Relaxed structures from a DFT study of these cases:
- RuO4 adsorbed on a full inhibitor layer of HCOOH (bound by HCOOH → CHO2* + ½ H2; 6.7 per nm²) on bare Cu(111)
- the reaction [CO2]H* + RuO4 → [CO2]ORuO2(OH)* at a full inhibitor layer of HCOOH (bound by HCOOH → CHO2* + ½ H2; 6.7 per nm²) on bare Cu(111)
- the reaction RuO4 → RuO3* + O* at a full inhibitor layer of HCOOH (bound by HCOOH → CHO2* + ½ H2; 6.7 per nm²) on bare Cu(111)
- RuO4 adsorbed on a full inhibitor layer of HCOOH (bound by HCOOH → CHO2* + ½ H2; 6.7 per nm²), less one molecule per cell, on bare Cu(111)
- the reaction RuO4 → RuO3* + O* at a full inhibitor layer of HCOOH (bound by HCOOH → CHO2* + ½ H2; 6.7 per nm²), less one molecule per cell, on bare Cu(111)

They can include metastable forms and reference structures, such as a clean host or a free molecule. Learned potentials proposed many of the starting structures, and made any amorphous part.

A slab (C9Cu108H9O22Ru), relaxed in r2SCAN+rVV10 with the first 54 atoms held:
149
Lattice="13.0813 0 0 -6.5407 11.3288 0 0 0 22.5" pbc="T T F"
Cu 2.907 0 6
Cu 7.267 0 6
Cu 11.628 0 6
Cu 0.727 1.259 6
Cu 5.087 1.259 6
Cu 9.448 1.259 6
Cu -1.454 2.518 6
Cu 2.907 2.518 6
Cu 7.267 2.518 6
Cu 0.727 3.776 6
Cu 5.087 3.776 6
Cu 9.448 3.776 6
Cu -1.454 5.035 6
Cu 2.907 5.035 6
Cu 7.267 5.035 6
Cu -3.634 6.294 6
Cu 0.727 6.294 6
Cu 5.087 6.294 6
Cu -1.454 7.553 6
Cu 2.907 7.553 6
Cu 7.267 7.553 6
Cu -3.634 8.811 6
Cu 0.727 8.811 6
Cu 5.087 8.811 6
Cu -5.814 10.07 6
Cu -1.453 10.07 6
Cu 2.907 10.07 6
Cu 1.454 0 8.056
Cu 5.814 0 8.056
Cu 10.174 0 8.056
Cu -0.727 1.259 8.056
Cu 3.634 1.259 8.056
Cu 7.994 1.259 8.056
Cu 1.454 2.518 8.056
Cu 5.814 2.518 8.056
Cu 10.174 2.518 8.056
Cu -0.727 3.776 8.056
Cu 3.634 3.776 8.056
Cu 7.994 3.776 8.056
Cu -2.907 5.035 8.056
Cu 1.454 5.035 8.056
Cu 5.814 5.035 8.056
Cu -0.727 6.294 8.056
Cu 3.634 6.294 8.056
Cu 7.994 6.294 8.056
Cu -2.907 7.553 8.056
Cu 1.454 7.553 8.056
Cu 5.814 7.553 8.056
Cu -5.087 8.811 8.056
Cu -0.727 8.811 8.056
Cu 3.634 8.811 8.056
Cu -2.907 10.07 8.056
Cu 1.454 10.07 8.056
Cu 5.814 10.07 8.056
Cu 2.15 1.243 10.095
Cu 6.536 1.229 10.14
Cu 10.904 1.242 10.09
Cu -0.016 2.506 10.116
Cu 4.364 2.507 10.094
Cu 8.727 2.512 10.11
Cu 6.533 3.732 10.077
Cu 2.157 3.76 10.085
Cu 10.899 3.77 10.111
Cu -0.006 5.021 10.141
Cu 4.344 5.024 10.106
Cu 8.689 5.026 10.081
Cu -2.184 6.284 10.126
Cu 2.17 6.266 10.124
Cu 6.51 6.29 10.094
Cu 8.721 7.532 10.108
Cu 4.349 7.554 10.086
Cu -2.185 8.799 10.127
Cu 2.157 8.778 10.114
Cu 6.542 8.794 10.104
Cu -4.343 10.08 10.104
Cu 4.358 10.067 10.093
Cu -2.176 11.315 10.13
Cu 2.151 11.308 10.085
Cu 6.533 11.292 10.123
Cu -0.027 7.529 10.153
Cu -0.013 10.046 10.158
Cu 0.693 1.221 12.14
Cu 9.435 1.261 12.082
Cu 2.895 2.491 12.055
Cu 7.312 2.489 12.145
Cu 11.564 2.532 12.129
Cu 5.088 3.762 12.121
Cu 9.411 3.792 12.117
Cu -1.422 5.038 12.148
Cu 2.9 4.953 12.137
Cu 7.181 5.018 12.058
Cu 5.021 6.317 12.129
Cu 9.397 6.253 12.123
Cu 2.922 7.526 12.126
Cu 7.237 7.474 12.123
Cu -3.669 8.806 12.112
Cu 5.113 8.84 12.103
Cu -5.775 10.024 12.134
Cu 2.88 10.01 12.072
Cu 2.905 0.045 12.152
Cu 5.112 1.292 12.154
Cu 0.715 3.709 12.157
Cu 0.742 6.261 12.171
Cu -1.527 7.551 12.202
Cu 0.726 8.77 12.187
Cu -1.477 10.074 12.173
Cu 0.719 11.301 12.217
Cu 5.128 11.302 12.17
O 3.485 11.275 13.452
O 6.1 4.589 13.811
O 9.318 5.05 13.845
O -0.087 0.659 13.931
O 3.908 7.022 13.909
O -4.757 9.409 13.895
O 2.825 0.798 14.008
O 3.078 4.243 14.001
O 7.538 0.016 14.085
O 4.931 1.573 14.097
O 11.486 2.313 14.09
O 7.449 2.823 14.092
O 0.966 3.482 14.103
O -1.54 5.035 14.118
O 0.98 6.32 14.118
O 7.404 7.376 14.121
O -1.998 7.783 14.141
O 0.883 8.559 14.121
O 5.054 8.937 14.102
O -1.697 10.011 14.125
C 6.772 3.766 14.526
C 3.854 1.203 14.614
C 12.235 1.446 14.579
C 2.048 3.845 14.612
C -2.695 5.016 14.556
C 4.481 7.939 14.581
C 7.871 8.436 14.578
C 0.991 7.438 14.68
C -1.897 8.915 14.689
Ru 2.511 11.289 15.057
H 6.737 3.927 15.611
H -2.845 4.961 15.642
H 3.785 1.258 15.711
H 12.227 1.327 15.671
H 2.122 3.792 15.709
H 4.462 7.828 15.673
H 7.906 8.556 15.671
H 1.108 7.45 15.773
H -2.001 8.938 15.785
O 9.27 1.411 15.892
O 2.68 9.813 15.871

A slab (C9Cu108H9O22Ru), relaxed in r2SCAN+rVV10 with the first 54 atoms held:
149
Lattice="13.0813 0 0 -6.5407 11.3288 0 0 0 22.5" pbc="T T F"
Cu 2.907 0 6
Cu 7.267 0 6
Cu 11.628 0 6
Cu 0.727 1.259 6
Cu 5.087 1.259 6
Cu 9.448 1.259 6
Cu -1.454 2.518 6
Cu 2.907 2.518 6
Cu 7.267 2.518 6
Cu 0.727 3.776 6
Cu 5.087 3.776 6
Cu 9.448 3.776 6
Cu -1.454 5.035 6
Cu 2.907 5.035 6
Cu 7.267 5.035 6
Cu -3.634 6.294 6
Cu 0.727 6.294 6
Cu 5.087 6.294 6
Cu -1.454 7.553 6
Cu 2.907 7.553 6
Cu 7.267 7.553 6
Cu -3.634 8.811 6
Cu 0.727 8.811 6
Cu 5.087 8.811 6
Cu -5.814 10.07 6
Cu -1.453 10.07 6
Cu 2.907 10.07 6
Cu 1.454 0 8.056
Cu 5.814 0 8.056
Cu 10.174 0 8.056
Cu -0.727 1.259 8.056
Cu 3.634 1.259 8.056
Cu 7.994 1.259 8.056
Cu 1.454 2.518 8.056
Cu 5.814 2.518 8.056
Cu 10.174 2.518 8.056
Cu -0.727 3.776 8.056
Cu 3.634 3.776 8.056
Cu 7.994 3.776 8.056
Cu -2.907 5.035 8.056
Cu 1.454 5.035 8.056
Cu 5.814 5.035 8.056
Cu -0.727 6.294 8.056
Cu 3.634 6.294 8.056
Cu 7.994 6.294 8.056
Cu -2.907 7.553 8.056
Cu 1.454 7.553 8.056
Cu 5.814 7.553 8.056
Cu -5.087 8.811 8.056
Cu -0.727 8.811 8.056
Cu 3.634 8.811 8.056
Cu -2.907 10.07 8.056
Cu 1.454 10.07 8.056
Cu 5.814 10.07 8.056
Cu 2.145 1.247 10.097
Cu 6.538 1.231 10.137
Cu 10.903 1.24 10.088
Cu -0.017 2.505 10.116
Cu 4.358 2.509 10.103
Cu 8.729 2.511 10.11
Cu 6.531 3.733 10.078
Cu 2.159 3.754 10.097
Cu 10.898 3.772 10.109
Cu -0.006 5.02 10.141
Cu 4.344 5.025 10.109
Cu 8.688 5.025 10.081
Cu -2.184 6.284 10.125
Cu 2.171 6.262 10.124
Cu 6.508 6.293 10.098
Cu 8.718 7.527 10.1
Cu 4.349 7.553 10.089
Cu -2.178 8.799 10.114
Cu 2.155 8.775 10.116
Cu 6.54 8.795 10.108
Cu -4.349 10.08 10.093
Cu 4.357 10.064 10.094
Cu -2.176 11.318 10.123
Cu 2.153 11.307 10.085
Cu 6.531 11.29 10.129
Cu -0.027 7.528 10.153
Cu -0.013 10.047 10.158
Cu 2.903 0.026 12.131
Cu 0.675 1.217 12.146
Cu 9.434 1.259 12.083
Cu 2.89 2.472 12.088
Cu 7.314 2.491 12.142
Cu 11.557 2.533 12.119
Cu 5.091 3.76 12.124
Cu 9.409 3.794 12.114
Cu 2.901 4.941 12.141
Cu 7.178 5.023 12.059
Cu 5.022 6.318 12.133
Cu 9.396 6.257 12.123
Cu 2.916 7.52 12.128
Cu 7.246 7.483 12.129
Cu -3.663 8.808 12.076
Cu 5.111 8.837 12.109
Cu -5.768 10.015 12.147
Cu 2.877 10.004 12.074
Cu 5.125 1.289 12.15
Cu 0.708 3.707 12.157
Cu -1.423 5.041 12.151
Cu 0.741 6.261 12.171
Cu -1.529 7.555 12.201
Cu 0.719 8.771 12.189
Cu -1.482 10.077 12.172
Cu 0.721 11.299 12.215
Cu 5.123 11.296 12.172
O 3.491 11.27 13.457
O 6.094 4.58 13.817
O 9.312 5.038 13.836
O -0.095 0.701 13.949
O 2.816 0.958 13.927
O 3.905 7.006 13.904
O -4.905 9.526 13.948
O 3.061 4.239 14.01
O 7.538 0.014 14.08
O 4.969 1.557 14.11
O 11.452 2.333 14.077
O 7.458 2.825 14.089
O 0.939 3.51 14.105
O -1.549 5.056 14.123
O 0.974 6.332 14.117
O 7.445 7.408 14.112
O -2.083 7.807 14.126
O 0.817 8.568 14.129
O 5.045 8.922 14.109
O -1.756 10.031 14.128
C 6.78 3.765 14.527
C 3.86 1.251 14.585
C 12.209 1.481 14.581
C 2.02 3.864 14.618
C -2.706 5.012 14.554
C 4.468 7.924 14.583
C 7.84 8.49 14.596
C 0.948 7.449 14.684
C -1.979 8.934 14.683
Ru 2.509 11.28 15.056
H 6.757 3.93 15.612
H 10.22 4.94 15.639
H 3.758 1.254 15.681
H 12.189 1.371 15.674
H 2.086 3.826 15.717
H 4.438 7.812 15.674
H 7.922 8.555 15.692
H 1.053 7.459 15.779
H -2.105 8.95 15.777
O 9.255 1.395 15.904
O 2.668 9.794 15.855

A slab (C9Cu108H9O18), relaxed in r2SCAN+rVV10 with the first 54 atoms held:
144
Lattice="13.0813 0 0 -6.5407 11.3288 0 0 0 22.5" pbc="T T F"
Cu 2.907 0 6
Cu 7.267 0 6
Cu 11.628 0 6
Cu 0.727 1.259 6
Cu 5.087 1.259 6
Cu 9.448 1.259 6
Cu -1.454 2.518 6
Cu 2.907 2.518 6
Cu 7.267 2.518 6
Cu 0.727 3.776 6
Cu 5.087 3.776 6
Cu 9.448 3.776 6
Cu -1.454 5.035 6
Cu 2.907 5.035 6
Cu 7.267 5.035 6
Cu -3.634 6.294 6
Cu 0.727 6.294 6
Cu 5.087 6.294 6
Cu -1.454 7.553 6
Cu 2.907 7.553 6
Cu 7.267 7.553 6
Cu -3.634 8.811 6
Cu 0.727 8.811 6
Cu 5.087 8.811 6
Cu -5.814 10.07 6
Cu -1.453 10.07 6
Cu 2.907 10.07 6
Cu 1.454 0 8.056
Cu 5.814 0 8.056
Cu 10.174 0 8.056
Cu -0.727 1.259 8.056
Cu 3.634 1.259 8.056
Cu 7.994 1.259 8.056
Cu 1.454 2.518 8.056
Cu 5.814 2.518 8.056
Cu 10.174 2.518 8.056
Cu -0.727 3.776 8.056
Cu 3.634 3.776 8.056
Cu 7.994 3.776 8.056
Cu -2.907 5.035 8.056
Cu 1.454 5.035 8.056
Cu 5.814 5.035 8.056
Cu -0.727 6.294 8.056
Cu 3.634 6.294 8.056
Cu 7.994 6.294 8.056
Cu -2.907 7.553 8.056
Cu 1.454 7.553 8.056
Cu 5.814 7.553 8.056
Cu -5.087 8.811 8.056
Cu -0.727 8.811 8.056
Cu 3.634 8.811 8.056
Cu -2.907 10.07 8.056
Cu 1.454 10.07 8.056
Cu 5.814 10.07 8.056
Cu 2.144 1.235 10.1
Cu 6.505 1.239 10.106
Cu 10.919 1.254 10.091
Cu -0.012 2.513 10.135
Cu 4.363 2.509 10.106
Cu 8.724 2.515 10.107
Cu 6.535 3.737 10.102
Cu 2.162 3.785 10.094
Cu 10.894 3.771 10.128
Cu 4.351 5.021 10.144
Cu 8.688 5.008 10.096
Cu -2.169 6.277 10.091
Cu 6.518 6.262 10.104
Cu 0 7.528 10.131
Cu 4.339 7.524 10.09
Cu 8.725 7.54 10.06
Cu -2.188 8.796 10.079
Cu 2.16 8.781 10.116
Cu 6.541 8.783 10.093
Cu -0.019 10.034 10.1
Cu -4.376 10.059 10.14
Cu 4.36 10.072 10.088
Cu -2.201 11.32 10.123
Cu 2.166 11.314 10.061
Cu 6.545 11.282 10.127
Cu -0.002 5.02 10.171
Cu 2.18 6.279 10.169
Cu 2.892 2.496 12.029
Cu 9.429 6.253 12.038
Cu 5.074 8.826 12.046
Cu 0.691 1.213 12.145
Cu 9.453 1.2 12.071
Cu 7.308 2.388 12.113
Cu 11.546 2.529 12.149
Cu 7.218 4.965 12.139
Cu -1.473 7.527 12.118
Cu 7.292 7.467 12.066
Cu -3.65 8.766 12.094
Cu -1.444 10.091 12.118
Cu 2.915 10.094 12.088
Cu 0.739 11.283 12.07
Cu 5.061 1.232 12.205
Cu 0.732 3.727 12.188
Cu 5.095 3.733 12.158
Cu 9.4 3.768 12.171
Cu -1.458 5.047 12.174
Cu 2.93 4.998 12.186
Cu 0.738 6.301 12.201
Cu 5.083 6.333 12.16
Cu 2.924 7.591 12.185
Cu 0.734 8.835 12.177
Cu 7.247 9.952 12.236
Cu -3.694 11.324 12.166
Cu 5.076 11.292 12.16
O -2.224 8.901 13.569
O -0.332 0.648 13.866
O 6.18 4.203 13.865
O 8.012 7.34 13.913
O 2.799 0.225 14.128
O 7.373 2.32 14.096
O 1.067 3.499 14.128
O 9.25 4.412 14.052
O 2.978 4.693 14.138
O -1.819 5.409 14.068
O 0.737 6.516 14.149
O 5.201 6.773 14.089
O 3.265 7.909 14.127
O 0.565 8.758 14.136
O 4.711 1.412 14.168
O 11.418 2.423 14.152
O 7.258 9.439 14.182
C 12.142 1.51 14.583
C 6.772 3.306 14.554
C -2.88 5.019 14.613
C 7.688 8.344 14.612
C 3.701 0.884 14.7
C 2.031 4.081 14.69
C 4.274 7.387 14.664
C 0.655 7.637 14.702
C -2.15 8.971 14.899
H -1.627 9.879 15.24
H 6.735 3.436 15.643
H -0.812 1.41 15.67
H -2.993 5.241 15.682
O -2.587 8.141 15.653
H 7.801 8.237 15.698
H 3.597 1.012 15.79
H 2.053 4.033 15.789
H 4.357 7.493 15.757
H 0.642 7.642 15.802

A slab (C9Cu108H9O22Ru), relaxed in r2SCAN+rVV10 with the first 54 atoms held:
149
Lattice="13.0813 0 0 -6.5407 11.3288 0 0 0 22.5" pbc="T T F"
Cu 2.907 0 6
Cu 7.267 0 6
Cu 11.628 0 6
Cu 0.727 1.259 6
Cu 5.087 1.259 6
Cu 9.448 1.259 6
Cu -1.454 2.518 6
Cu 2.907 2.518 6
Cu 7.267 2.518 6
Cu 0.727 3.776 6
Cu 5.087 3.776 6
Cu 9.448 3.776 6
Cu -1.454 5.035 6
Cu 2.907 5.035 6
Cu 7.267 5.035 6
Cu -3.634 6.294 6
Cu 0.727 6.294 6
Cu 5.087 6.294 6
Cu -1.454 7.553 6
Cu 2.907 7.553 6
Cu 7.267 7.553 6
Cu -3.634 8.811 6
Cu 0.727 8.811 6
Cu 5.087 8.811 6
Cu -5.814 10.07 6
Cu -1.453 10.07 6
Cu 2.907 10.07 6
Cu 1.454 0 8.056
Cu 5.814 0 8.056
Cu 10.174 0 8.056
Cu -0.727 1.259 8.056
Cu 3.634 1.259 8.056
Cu 7.994 1.259 8.056
Cu 1.454 2.518 8.056
Cu 5.814 2.518 8.056
Cu 10.174 2.518 8.056
Cu -0.727 3.776 8.056
Cu 3.634 3.776 8.056
Cu 7.994 3.776 8.056
Cu -2.907 5.035 8.056
Cu 1.454 5.035 8.056
Cu 5.814 5.035 8.056
Cu -0.727 6.294 8.056
Cu 3.634 6.294 8.056
Cu 7.994 6.294 8.056
Cu -2.907 7.553 8.056
Cu 1.454 7.553 8.056
Cu 5.814 7.553 8.056
Cu -5.087 8.811 8.056
Cu -0.727 8.811 8.056
Cu 3.634 8.811 8.056
Cu -2.907 10.07 8.056
Cu 1.454 10.07 8.056
Cu 5.814 10.07 8.056
Cu 0.003 0.015 10.07
Cu 6.526 1.244 10.063
Cu 2.166 1.26 10.129
Cu 10.89 1.281 10.096
Cu 4.34 2.5 10.128
Cu 8.72 2.502 10.115
Cu -2.174 3.766 10.145
Cu 6.52 3.764 10.065
Cu 4.333 5.016 10.136
Cu 8.736 5.023 10.1
Cu -2.183 6.262 10.15
Cu 6.522 6.292 10.097
Cu -0.023 7.518 10.132
Cu 4.342 7.51 10.091
Cu 8.721 7.527 10.101
Cu -2.197 8.792 10.117
Cu 2.197 8.789 10.137
Cu 6.533 8.789 10.054
Cu -0.001 10.039 10.06
Cu -4.365 10.054 10.085
Cu 4.345 10.058 10.063
Cu -2.193 11.314 10.081
Cu 2.2 11.301 10.1
Cu -0.002 2.527 10.15
Cu 2.169 3.752 10.164
Cu -0.011 5.027 10.202
Cu 2.157 6.273 10.173
Cu 11.622 0.039 12.045
Cu 7.256 5.024 12.041
Cu 5.083 8.752 12.035
Cu 0.758 11.318 12.02
Cu 5.087 1.24 12.123
Cu 7.254 2.503 12.061
Cu 5.091 3.772 12.137
Cu 9.394 3.753 12.143
Cu 7.224 7.518 12.113
Cu -3.637 8.804 12.146
Cu 0.743 8.806 12.063
Cu -1.462 10.018 12.099
Cu 7.203 10.107 12.052
Cu -3.645 11.279 12.082
Cu 0.729 1.245 12.158
Cu 9.422 1.266 12.201
Cu 2.948 2.458 12.227
Cu 11.605 2.482 12.176
Cu 0.731 3.764 12.217
Cu -1.489 5.004 12.241
Cu 2.916 5.004 12.202
Cu 5.118 6.256 12.155
Cu 9.382 6.274 12.175
Cu -1.51 7.544 12.167
Cu 2.932 7.515 12.201
Cu 0.693 6.33 12.268
Cu 2.933 10.044 12.307
O 4.63 10.06 13.268
O 7.827 8.911 13.498
O -0.787 11.226 13.477
O 8.621 0.083 13.633
O 6.363 2.987 13.786
O -3.522 11.154 14.015
O 0.452 0.881 14.081
O 11.551 1.934 14.087
O 9.342 3.72 14.089
O -3.807 6.618 14.123
O 5.276 6.581 14.087
O -2.015 7.968 14.053
O 0.734 9.037 14.051
O 3.361 2.041 14.152
O 0.911 3.774 14.158
O -1.749 4.776 14.173
O 2.885 4.846 14.15
O 0.613 6.82 14.24
O 3.287 7.634 14.157
C 3.223 0.887 14.643
C -0.585 1.321 14.638
C 10.337 4.213 14.686
C 1.909 4.291 14.713
C 4.321 7.159 14.677
C -2.936 7.344 14.656
C 0.65 7.947 14.74
Ru 0.609 11.026 14.749
C 7.421 9.101 14.773
H 6.345 9.336 14.822
C 6.571 2.694 14.999
O 6.959 1.599 15.463
H 3.302 0.802 15.737
H 12.404 1.14 15.719
H 6.391 3.486 15.737
H -2.972 7.458 15.744
O -4.935 9.029 15.723
H 10.321 4.149 15.783
H 1.931 4.257 15.811
H 4.42 7.262 15.768
H 0.611 8.083 15.826
O 0.54 10.415 16.323

A slab (C9Cu108H9O18), relaxed in r2SCAN+rVV10 with the first 54 atoms held:
144
Lattice="13.0813 0 0 -6.5407 11.3288 0 0 0 22.5" pbc="T T F"
Cu 2.907 0 6
Cu 7.267 0 6
Cu 11.628 0 6
Cu 0.727 1.259 6
Cu 5.087 1.259 6
Cu 9.448 1.259 6
Cu -1.454 2.518 6
Cu 2.907 2.518 6
Cu 7.267 2.518 6
Cu 0.727 3.776 6
Cu 5.087 3.776 6
Cu 9.448 3.776 6
Cu -1.454 5.035 6
Cu 2.907 5.035 6
Cu 7.267 5.035 6
Cu -3.634 6.294 6
Cu 0.727 6.294 6
Cu 5.087 6.294 6
Cu -1.454 7.553 6
Cu 2.907 7.553 6
Cu 7.267 7.553 6
Cu -3.634 8.811 6
Cu 0.727 8.811 6
Cu 5.087 8.811 6
Cu -5.814 10.07 6
Cu -1.453 10.07 6
Cu 2.907 10.07 6
Cu 1.454 0 8.056
Cu 5.814 0 8.056
Cu 10.174 0 8.056
Cu -0.727 1.259 8.056
Cu 3.634 1.259 8.056
Cu 7.994 1.259 8.056
Cu 1.454 2.518 8.056
Cu 5.814 2.518 8.056
Cu 10.174 2.518 8.056
Cu -0.727 3.776 8.056
Cu 3.634 3.776 8.056
Cu 7.994 3.776 8.056
Cu -2.907 5.035 8.056
Cu 1.454 5.035 8.056
Cu 5.814 5.035 8.056
Cu -0.727 6.294 8.056
Cu 3.634 6.294 8.056
Cu 7.994 6.294 8.056
Cu -2.907 7.553 8.056
Cu 1.454 7.553 8.056
Cu 5.814 7.553 8.056
Cu -5.087 8.811 8.056
Cu -0.727 8.811 8.056
Cu 3.634 8.811 8.056
Cu -2.907 10.07 8.056
Cu 1.454 10.07 8.056
Cu 5.814 10.07 8.056
Cu 4.347 10.055 10.05
Cu 0.003 -0.001 10.079
Cu 4.36 0.007 10.082
Cu 6.522 1.237 10.059
Cu 2.167 1.259 10.138
Cu 10.903 1.276 10.071
Cu 4.341 2.519 10.144
Cu 8.706 2.517 10.092
Cu 6.519 3.751 10.083
Cu 4.342 5.021 10.15
Cu 8.738 5.02 10.104
Cu 6.525 6.29 10.101
Cu 4.327 7.514 10.089
Cu 8.716 7.529 10.11
Cu -2.206 8.78 10.104
Cu 2.16 8.762 10.116
Cu 6.531 8.788 10.057
Cu -0.001 10.029 10.07
Cu -4.358 10.058 10.095
Cu 2.174 11.31 10.056
Cu -0.002 2.519 10.154
Cu 2.174 3.753 10.166
Cu 10.912 3.752 10.158
Cu -0.009 5.024 10.195
Cu -2.181 6.256 10.158
Cu 2.157 6.273 10.178
Cu -0.028 7.524 10.154
Cu 7.25 5.005 12.05
Cu 5.044 8.842 12.026
Cu -1.427 10.065 12.05
Cu 0.761 11.288 12.047
Cu 5.029 11.287 12.048
Cu 5.145 1.221 12.132
Cu 9.426 1.198 12.065
Cu 7.269 2.445 12.087
Cu 9.378 3.703 12.145
Cu 5.106 6.321 12.149
Cu 7.217 7.537 12.124
Cu 2.907 10.082 12.084
Cu 7.191 10.09 12.057
Cu -3.583 11.278 12.094
Cu 0.726 1.198 12.158
Cu 11.6 2.421 12.199
Cu 2.957 2.45 12.24
Cu 0.727 3.736 12.204
Cu 5.113 3.803 12.174
Cu -1.503 4.974 12.243
Cu 2.907 5.025 12.191
Cu 0.682 6.326 12.24
Cu 9.367 6.257 12.165
Cu -1.52 7.551 12.179
Cu 2.923 7.583 12.21
Cu -3.623 8.811 12.153
Cu 0.722 8.851 12.151
O 7.826 8.94 13.543
O 6.35 1.723 13.878
O -2.099 7.941 14.044
O -3.245 11.128 14.014
O 0.519 0.817 14.097
O 11.594 1.827 14.118
O 9.34 3.634 14.091
O 0.915 3.749 14.139
O 5.579 3.815 14.125
O 2.835 4.923 14.131
O 9.21 6.565 14.113
O 5.315 6.726 14.067
O 0.655 8.93 14.095
O 3.234 2.038 14.189
O -1.771 4.727 14.174
O 0.582 6.682 14.171
O 3.347 7.815 14.153
C 6.035 2.75 14.573
C -3.005 7.298 14.646
C 3.274 0.876 14.662
C -0.501 1.278 14.668
C 10.321 4.153 14.687
C 1.877 4.336 14.692
C 4.358 7.28 14.668
C 0.6 7.824 14.69
C 7.431 9.135 14.805
H 6.345 9.339 14.873
H 6.195 2.67 15.657
H -3.034 7.4 15.736
H 3.306 0.781 15.758
H -0.543 1.17 15.762
H 10.301 4.1 15.785
H 1.883 4.333 15.79
H 4.431 7.316 15.766
H 0.562 7.864 15.788
O -4.928 9.1 15.761

A slab (C9Cu108H9O22Ru, net moment 1 μB), relaxed in r2SCAN+rVV10 with the first 54 atoms held:
149
Lattice="13.0813 0 0 -6.5407 11.3288 0 0 0 22.5" pbc="T T F"
Cu 2.907 0 6
Cu 7.267 0 6
Cu 11.628 0 6
Cu 0.727 1.259 6
Cu 5.087 1.259 6
Cu 9.448 1.259 6
Cu -1.454 2.518 6
Cu 2.907 2.518 6
Cu 7.267 2.518 6
Cu 0.727 3.776 6
Cu 5.087 3.776 6
Cu 9.448 3.776 6
Cu -1.454 5.035 6
Cu 2.907 5.035 6
Cu 7.267 5.035 6
Cu -3.634 6.294 6
Cu 0.727 6.294 6
Cu 5.087 6.294 6
Cu -1.454 7.553 6
Cu 2.907 7.553 6
Cu 7.267 7.553 6
Cu -3.634 8.811 6
Cu 0.727 8.811 6
Cu 5.087 8.811 6
Cu -5.814 10.07 6
Cu -1.453 10.07 6
Cu 2.907 10.07 6
Cu 1.454 0 8.056
Cu 5.814 0 8.056
Cu 10.174 0 8.056
Cu -0.727 1.259 8.056
Cu 3.634 1.259 8.056
Cu 7.994 1.259 8.056
Cu 1.454 2.518 8.056
Cu 5.814 2.518 8.056
Cu 10.174 2.518 8.056
Cu -0.727 3.776 8.056
Cu 3.634 3.776 8.056
Cu 7.994 3.776 8.056
Cu -2.907 5.035 8.056
Cu 1.454 5.035 8.056
Cu 5.814 5.035 8.056
Cu -0.727 6.294 8.056
Cu 3.634 6.294 8.056
Cu 7.994 6.294 8.056
Cu -2.907 7.553 8.056
Cu 1.454 7.553 8.056
Cu 5.814 7.553 8.056
Cu -5.087 8.811 8.056
Cu -0.727 8.811 8.056
Cu 3.634 8.811 8.056
Cu -2.907 10.07 8.056
Cu 1.454 10.07 8.056
Cu 5.814 10.07 8.056
Cu 0.003 0.015 10.07
Cu 6.526 1.243 10.065
Cu 2.166 1.26 10.129
Cu 10.889 1.283 10.096
Cu -0.002 2.527 10.15
Cu 4.341 2.5 10.129
Cu 8.721 2.502 10.115
Cu -2.173 3.767 10.144
Cu 6.521 3.764 10.064
Cu 4.333 5.015 10.136
Cu 8.736 5.023 10.1
Cu -2.183 6.262 10.149
Cu 6.522 6.293 10.098
Cu -0.022 7.52 10.132
Cu 4.341 7.509 10.089
Cu 8.722 7.527 10.101
Cu -2.196 8.793 10.116
Cu 2.197 8.79 10.137
Cu 6.535 8.79 10.053
Cu 0 10.041 10.061
Cu -4.365 10.054 10.085
Cu 4.344 10.059 10.063
Cu -2.193 11.315 10.083
Cu 2.2 11.302 10.104
Cu 2.169 3.752 10.163
Cu -0.011 5.028 10.202
Cu 2.156 6.273 10.172
Cu 11.622 0.042 12.042
Cu 7.257 5.024 12.041
Cu 5.084 8.748 12.028
Cu 0.758 11.319 12.029
Cu 5.087 1.243 12.128
Cu 7.255 2.503 12.058
Cu 5.091 3.773 12.137
Cu 9.395 3.756 12.141
Cu 7.225 7.518 12.114
Cu -3.637 8.805 12.145
Cu 0.745 8.807 12.063
Cu -1.464 10.017 12.098
Cu 7.201 10.107 12.053
Cu -3.647 11.279 12.083
Cu 0.729 1.246 12.159
Cu 9.423 1.271 12.205
Cu 2.947 2.459 12.225
Cu 11.606 2.484 12.175
Cu 0.732 3.765 12.216
Cu -1.487 5.006 12.241
Cu 2.916 5.005 12.201
Cu 5.119 6.255 12.154
Cu 9.383 6.275 12.174
Cu -1.51 7.544 12.166
Cu 2.933 7.515 12.199
Cu 0.694 6.331 12.268
Cu 2.941 10.038 12.313
O 4.656 10.057 13.265
O 7.831 8.909 13.497
O -0.807 11.229 13.478
O 8.64 0.08 13.618
O 6.359 3.003 13.771
O 0.733 9.034 14.046
O -3.53 11.158 14.015
O 0.451 0.886 14.082
O 11.549 1.936 14.085
O 3.361 2.044 14.149
O 9.342 3.722 14.086
O 2.886 4.848 14.149
O -3.805 6.617 14.122
O 5.276 6.582 14.086
O -2.01 7.963 14.053
O 0.912 3.776 14.157
O -1.748 4.776 14.173
O 0.616 6.818 14.238
O 3.289 7.638 14.155
C 3.219 0.89 14.642
C -0.587 1.323 14.637
C 10.336 4.213 14.685
C 1.91 4.294 14.712
C 4.322 7.162 14.676
C -2.933 7.342 14.656
C 0.651 7.945 14.738
Ru 0.61 11.028 14.732
C 7.427 9.099 14.773
H 6.352 9.336 14.823
C 6.573 2.707 14.985
O 6.961 1.613 15.446
H 3.299 0.807 15.736
H 12.399 1.142 15.717
H 6.399 3.501 15.722
H -2.969 7.454 15.744
O -4.928 9.025 15.722
H 10.319 4.148 15.782
H 1.932 4.26 15.81
H 4.422 7.267 15.766
H 0.612 8.078 15.824
O 0.563 10.461 16.328
